Relaxed surfaces of SeEr5P4 (R-3m)

Miller indices refer to the conventional cell with roughly a = 4.0 Å, c = 48.6 Å. A slab's termination, or an adsorbate's site, needn't be the most stable one. Unless it was free, the lattice is the bulk crystal's, which may come from another functional.

A (1 0 -1 10) slab (20 Er, 16 P and 4 Se atoms), relaxed in r2SCAN:
40
Lattice="3.9712 0 0 0 19.8973 0 0 0 23.9293" pbc="T T F"
Se 1.986 6.044 7.607
P 1.986 2.013 7.679
P 1.986 10.033 7.687
P 1.986 13.999 7.704
P 1.986 17.951 7.7
Er 0 8.191 7.841
Er 0 3.846 7.891
Er 0 12.094 7.888
Er 0 15.983 7.89
Er 0 19.879 7.884
Er 1.986 10.158 10.487
P 0 0.035 10.578
Er 1.986 1.978 10.567
P 0 4.001 10.552
Er 1.986 5.873 10.598
Se 0 8.013 10.572
P 0 12.025 10.593
Er 1.986 14.032 10.555
P 0 15.977 10.591
Er 1.986 17.953 10.556
P 1.986 2.021 13.339
P 1.986 5.973 13.336
Er 0 12.125 13.332
Er 0 0.045 13.373
Er 0 3.966 13.375
Er 0 7.84 13.442
Se 1.986 9.985 13.357
P 1.986 13.996 13.377
Er 0 16.019 13.363
P 1.986 17.963 13.352
Er 1.986 2.015 16.039
Er 1.986 5.903 16.041
Er 1.986 14.152 16.038
Er 1.986 18.016 16.045
Er 1.986 9.807 16.089
P 0 0.047 16.229
P 0 3.999 16.225
P 0 7.964 16.242
Se 0 11.954 16.322
P 0 15.985 16.25

A (1 0 -1 16) slab (25 Er, 20 P and 5 Se atoms), relaxed in r2SCAN:
50
Lattice="3.9712 0 0 0 24.5137 0 0 0 27.7762" pbc="T T F"
Er 0 9.242 7.709
P 1.986 7.525 7.896
Er 0 5.606 8.636
P 1.986 3.761 8.914
Se 0 14.039 9.176
Er 0 1.924 9.586
Er 1.986 12.245 9.793
P 1.986 0.002 9.876
P 0 10.242 10.127
Er 0 22.731 10.487
Er 1.986 8.297 10.739
P 1.986 20.733 10.717
P 0 6.403 11.193
Er 0 18.964 11.176
Se 1.986 16.89 11.432
Er 1.986 4.49 11.706
Er 0 14.762 11.87
P 0 2.59 12.197
P 1.986 12.897 12.402
Er 1.986 0.706 12.65
Er 0 10.924 12.903
P 0 23.286 13.164
P 1.986 9.035 13.379
Er 1.986 21.461 13.448
Er 0 7.11 13.888
Se 0 19.367 13.888
Er 1.986 17.273 14.328
P 1.986 5.186 14.397
P 0 15.448 14.613
Er 0 3.296 14.873
Er 1.986 13.514 15.126
P 1.986 1.323 15.374
P 0 11.631 15.579
Er 0 23.972 15.906
Er 1.986 9.731 16.07
Se 1.986 21.844 16.344
P 0 7.817 16.583
Er 0 19.77 16.6
Er 1.986 5.923 17.037
P 1.986 18.001 17.059
Er 0 16.003 17.289
P 0 3.979 17.649
P 1.986 14.218 17.901
Er 1.986 1.975 17.983
Er 0 12.296 18.19
Se 0 0.181 18.6
P 1.986 10.459 18.863
Er 0 8.614 19.14
P 1.986 6.695 19.88
Er 0 4.979 20.067

A (10-17) slab (40 Er, 32 P and 8 Se atoms), relaxed in r2SCAN:
80
Lattice="7.9425 0 0 -1.9856 18.1349 0 0 0 27.6166" pbc="T T F"
Se 0 0.355 7.462
Er 1.86 2.279 8.063
Er 6.083 2.279 8.063
P 3.971 4.005 8.159
P 0 4.121 8.292
Er 2.004 6.038 8.76
Er 5.938 6.038 8.759
P 0 7.908 8.87
P 3.971 7.915 8.891
Er 1.981 9.818 9.358
Er 5.961 9.818 9.359
P -0.001 11.767 9.455
P 3.972 11.764 9.453
Er 1.986 13.629 9.91
Er 5.956 13.628 9.897
P 0.016 15.64 9.993
P 3.956 15.64 9.993
Er 5.957 17.44 10.215
Er 1.985 17.406 10.473
Se 1.992 1.516 10.688
Se 5.951 1.516 10.688
Er 3.971 3.661 10.98
Er 0.001 3.667 11.057
P 1.993 5.495 11.405
P 5.95 5.495 11.404
Er 0 7.483 11.701
Er 3.971 7.481 11.723
P 1.986 9.39 12.028
P 5.956 9.391 12.029
Er 0.001 11.343 12.281
Er 3.97 11.345 12.28
P 1.986 13.296 12.583
P 5.956 13.297 12.574
Er -0.01 15.224 12.838
Er 3.98 15.224 12.839
P 1.985 17.215 13.142
P 5.957 17.235 13.069
Er 1.976 0.922 13.506
Er 5.966 0.922 13.507
Se 0 3.045 13.841
Se 3.972 3.042 13.775
Er 1.995 5.165 14.111
Er 5.948 5.165 14.11
P 0.001 7.007 14.474
P 3.972 6.987 14.548
Er 1.995 8.998 14.778
Er 5.948 8.999 14.778
P 0 10.926 15.034
P 3.972 10.925 15.042
Er 1.985 12.88 15.336
Er 5.958 12.878 15.336
P -0.001 14.832 15.589
P 3.972 14.832 15.588
Er 1.985 16.739 15.916
Er 5.957 16.741 15.893
P 1.978 0.592 16.212
P 5.964 0.593 16.213
Er 0 2.426 16.637
Er 3.971 2.42 16.56
Se 1.979 4.572 16.929
Se 5.963 4.572 16.928
Er 0 6.817 17.143
Er 3.971 6.782 17.402
P 1.97 8.583 17.624
P 5.972 8.583 17.624
Er -0.001 10.593 17.706
Er 3.972 10.595 17.719
P 1.987 12.455 18.162
P 5.956 12.458 18.164
Er 0.004 14.404 18.259
Er 3.967 14.404 18.258
P 1.986 16.315 18.747
P 5.957 16.307 18.725
Er 1.967 0.049 18.856
Er 5.975 0.049 18.857
P 3.971 1.966 19.325
P 0 2.083 19.458
Er 2.112 3.808 19.554
Er 5.831 3.808 19.554
Se 3.971 5.733 20.155

A (0001) slab (10 Er, 8 P and 2 Se atoms), relaxed in r2SCAN:
20
Lattice="3.9712 0 0 0 6.8784 0 0 0 31.5428" pbc="T T F"
Se 0 0.146 7.762
Er 1.986 5.902 9.375
Er 0 2.165 9.574
P 0 4.582 10.83
P 1.986 1.15 11.017
Er 1.986 3.471 12.6
Er 0 6.85 12.655
P 0 2.298 14.154
P 1.986 5.727 14.169
Er 1.986 1.146 15.771
Er 0 4.586 15.771
P 1.986 3.444 17.374
P 0 6.873 17.389
Er 0 2.321 18.887
Er 1.986 5.7 18.942
P 1.986 1.142 20.526
P 0 4.589 20.713
Er 0 0.128 21.968
Er 1.986 3.269 22.167
Se 0 2.147 23.781

A (10-17) slab (20 Er, 16 P and 4 Se atoms), relaxed in r2SCAN with the first 14 atoms held:
40
Lattice="3.9712 0 0 -1.9856 18.1349 0 0 0 27.3913" pbc="T T F"
Er 0 7.493 11.613
P 1.986 9.397 11.952
Er 0 11.35 12.266
P 1.986 13.304 12.581
Er 0 15.208 12.92
P 1.986 17.217 13.206
Er 1.986 0.91 13.583
Se 0 3.044 13.808
Er 1.986 5.178 14.034
P 0 7.005 14.41
Er 1.986 9.015 14.697
P 0 10.919 15.036
Er 1.986 12.872 15.35
P 0 14.825 15.665
Se 0 0.213 7.636
Er 1.986 2.07 8.025
P 0 4.03 8.241
Er 1.986 5.975 8.662
P 0 7.903 8.814
Er 1.986 9.824 9.283
P 0 11.772 9.442
Er 1.986 13.643 9.908
P 0 15.608 10.095
Er 1.986 17.427 10.287
Se 1.986 1.518 10.761
Er 0 3.651 10.965
P 1.986 5.494 11.337
Er 1.986 16.74 15.986
P 1.986 0.601 16.274
Er 0 2.449 16.624
Se 1.986 4.579 16.859
Er 0 6.784 17.16
P 1.986 8.561 17.569
Er 0 10.571 17.704
P 1.986 12.439 18.183
Er 0 14.396 18.326
P 1.986 16.329 18.811
Er 1.986 0.089 18.919
P 0 2.111 19.404
Er 1.986 3.91 19.518
